Relaxed surfaces of CuFeCr4S8 (F-43m)

Miller indices refer to the conventional cell with roughly a = 9.9 Å. A slab's termination, or an adsorbate's site, needn't be the most stable one. Unless it was free, the lattice is the bulk crystal's, which may come from another functional.

A (100) slab (12 Cr, 3 Cu, 3 Fe and 24 S atoms, net moment 21 μB), relaxed in r2SCAN with the first 14 atoms held:
42
Lattice="7.0055 0 0 0 7.0055 0 0 0 27.9777" pbc="T T F"
Cu 3.503 3.503 12.094
S 1.645 0 13.257
S 5.361 0 13.257
Cr 0 1.782 13.354
S 1.638 3.503 13.412
S 5.368 3.503 13.412
Cr 0 5.224 13.354
Fe 3.503 0 14.57
S 0 1.865 15.729
S 0 5.141 15.729
Cr 1.721 3.503 15.787
Cr 5.285 3.503 15.787
S 3.503 1.858 15.884
S 3.503 5.148 15.884
S 1.881 3.503 8.223
S 5.125 3.503 8.223
S 2.03 0 8.313
S 4.975 0 8.313
Cr 3.503 1.829 8.563
Cr 3.503 5.177 8.563
Cu 0 0 8.908
Fe 0 3.503 9.485
S 3.503 1.638 10.841
S 3.503 5.368 10.841
Cr 1.811 0 10.876
Cr 5.195 0 10.876
S 0 1.651 10.864
S 0 5.355 10.864
Cu 0 0 17.01
S 1.846 3.503 18.216
S 5.159 3.503 18.216
S 1.876 0 18.276
S 5.129 0 18.276
Cr 3.503 1.74 18.312
Cr 3.503 5.265 18.312
Fe 0 3.503 19.649
Cr 1.734 0 20.548
Cr 5.271 0 20.548
S 3.503 1.576 20.665
S 3.503 5.429 20.665
S 0 1.608 20.883
S 0 5.398 20.883

A (310) slab (28 Cr, 7 Cu, 7 Fe and 56 S atoms, net moment 49 μB), relaxed in r2SCAN:
98
Lattice="9.9072 0 0 0 15.6647 0 0 0 25.3467" pbc="T T F"
S 1.504 1.653 6.997
S 5.675 1.365 7.104
Cr 3.679 1.932 7.619
S 8.826 11.76 7.781
S 3.589 4.081 7.906
S 8.798 3.908 8.04
S 3.457 11.776 8.045
Cr 1.269 3.709 8.126
Cu 0.378 0.305 8.301
Cr 1.085 11.889 8.257
S 6.056 14.09 8.617
S 1.061 6.022 8.666
S 6.347 6.372 8.809
S 1.374 14.059 8.846
Cr 3.755 13.934 8.9
Cr 8.615 6.13 8.959
Cr 6.152 0.682 9.38
Fe 7.499 12.512 9.395
S 3.758 0.639 9.482
Cu 5.035 4.71 9.507
S 8.61 8.416 9.468
S 8.541 0.768 9.559
S 3.968 8.729 9.579
Cr 6.348 8.48 9.739
Fe 2.491 7.147 9.894
S 6.25 2.939 10.3
Cr 8.609 3.027 10.262
S 6.17 10.842 10.338
Cr 3.718 10.986 10.301
S 1.137 3.15 10.35
S 1.318 11.046 10.359
S 8.749 5.307 11.083
S 3.66 5.532 11.149
Cu 9.803 9.411 11.084
S 3.626 13.224 11.073
Cr 1.233 13.305 11.136
Fe 2.49 1.505 11.153
Cr 1.196 5.373 11.173
S 8.73 13.34 11.203
S 6.255 0.059 11.748
S 1.309 7.756 11.843
Cr 8.609 15.647 11.836
S 1.124 15.554 11.933
Cr 3.781 7.87 11.96
S 6.138 7.97 11.97
S 8.575 2.253 12.537
Cr 6.221 2.26 12.597
S 3.813 10.156 12.575
Fe 7.453 6.266 12.673
Cr 6.221 10.271 12.749
Cu 4.984 14.098 12.673
S 3.813 2.376 12.772
S 8.575 10.279 12.809
S 6.138 4.561 13.377
Cr 3.781 4.662 13.387
S 1.124 12.642 13.414
S 1.309 4.775 13.504
Cr 8.609 12.55 13.51
S 6.255 12.473 13.598
S 8.73 14.856 14.144
S 3.66 7 14.198
Cr 1.196 7.159 14.174
Fe 2.49 11.027 14.194
Cr 1.233 14.892 14.21
Cu 9.803 3.12 14.263
S 8.749 7.225 14.264
S 3.626 14.972 14.273
S 1.318 1.486 14.988
Cr 3.718 1.545 15.046
S 6.17 1.69 15.008
S 1.137 9.382 14.997
S 6.25 9.593 15.046
Cr 8.609 9.504 15.085
Fe 2.491 5.385 15.452
Cr 6.348 4.052 15.607
S 3.968 3.803 15.768
Cu 5.035 7.822 15.84
S 8.541 11.764 15.788
S 8.61 4.116 15.879
S 3.758 11.892 15.865
Fe 7.499 0.02 15.951
Cr 6.152 11.85 15.967
Cr 8.615 6.402 16.388
Cr 3.755 14.262 16.446
S 6.347 6.16 16.538
S 1.374 14.137 16.501
S 1.061 6.51 16.681
S 6.056 14.106 16.73
Cu 0.378 12.227 17.046
Cr 1.085 0.643 17.09
Cr 1.269 8.823 17.22
S 3.457 0.755 17.301
S 8.798 8.623 17.306
S 3.589 8.451 17.441
S 8.826 0.771 17.566
Cr 3.679 10.6 17.727
S 5.675 11.167 18.243
S 1.504 10.878 18.35

A (311) slab (16 Cr, 4 Cu, 4 Fe and 32 S atoms, net moment 28 μB), relaxed in r2SCAN with the first 20 atoms held:
56
Lattice="7.0055 0 0 -3.5027 11.6173 0 0 0 26.9655" pbc="T T F"
Cr 3.503 1.019 11.595
S 1.858 2.672 12.267
S 5.148 2.672 12.267
S 0 8.586 12.311
S 3.503 8.513 12.448
Cu 0 6.337 12.708
Cr 3.503 4.243 13.114
Cr -1.721 10.042 13.062
Cr 1.721 10.042 13.062
Fe 0 2.112 13.455
S 0 11.549 13.708
S 1.865 5.774 13.901
S 5.141 5.774 13.901
S 3.503 11.489 13.851
Cr 3.503 7.356 14.582
S 3.503 3.305 15.298
S -1.858 9.009 15.254
S 1.858 9.009 15.254
S 0 3.233 15.436
Cu 3.503 1.056 15.696
Cr 0 3.44 7.448
S 1.663 4.808 7.927
S 5.343 4.808 7.927
Cr 0 6.311 8.812
S -1.623 7.98 9.198
S 1.623 7.98 9.198
S 0 2.224 9.323
S 3.503 2.184 9.48
Cu 0 0.166 10.126
Cr 1.782 3.697 10.108
Cr 5.224 3.697 10.108
Cr 0 9.38 10.179
Fe 3.503 7.452 10.391
S 0 5.175 10.787
S 3.503 5.178 10.856
S -1.594 11.019 10.876
S 1.594 11.019 10.876
Cr 1.724 4.755 16.1
Cr 5.282 4.755 16.1
Cr 3.503 10.58 16.084
Fe 0 8.469 16.551
S 3.503 6.18 16.657
S 1.617 0.549 16.828
S 5.388 0.549 16.828
S 0 6.252 16.79
Cr 0 2.19 17.622
Cu 3.503 7.771 17.999
Fe 3.503 2.39 18.093
S 1.687 3.72 18.245
S 5.318 3.72 18.245
S 3.503 9.811 18.425
S 0 9.626 18.51
Cr -1.701 11.266 18.925
Cr 1.701 11.266 18.925
S 0 1.007 19.681
S 3.503 0.972 19.853

A (111) slab (8 Cr, 2 Cu, 2 Fe and 16 S atoms, net moment 14.6 μB), relaxed in r2SCAN with the first 11 atoms held:
28
Lattice="7.0055 0 0 -3.5027 6.0669 0 0 0 24.9675" pbc="T T F"
S 1.858 1.073 11.349
S 5.148 1.073 11.349
S 3.503 3.922 11.349
S 0 4.045 11.254
Fe 0 0 12.108
Cr 3.503 2.022 12.86
Cu 0 4.045 13.538
S 3.503 0.131 14.299
S 1.865 2.968 14.299
S 5.141 2.968 14.299
S 0 0 14.383
Cr 0 4.044 7.376
Cu 0 0 8.216
S 0 2.128 8.564
S -1.66 5.003 8.564
S 1.66 5.003 8.564
S 3.503 2.022 8.668
Cr 3.503 0.02 9.968
Cr 1.768 3.024 9.968
Cr 5.237 3.024 9.968
Cr 1.766 1.019 15.753
Cr 5.24 1.019 15.753
Cr 3.503 4.028 15.753
Fe 0 4.046 16.25
S 3.503 2.022 16.989
S 0 1.942 17.056
S -1.821 5.096 17.057
S 1.821 5.096 17.057
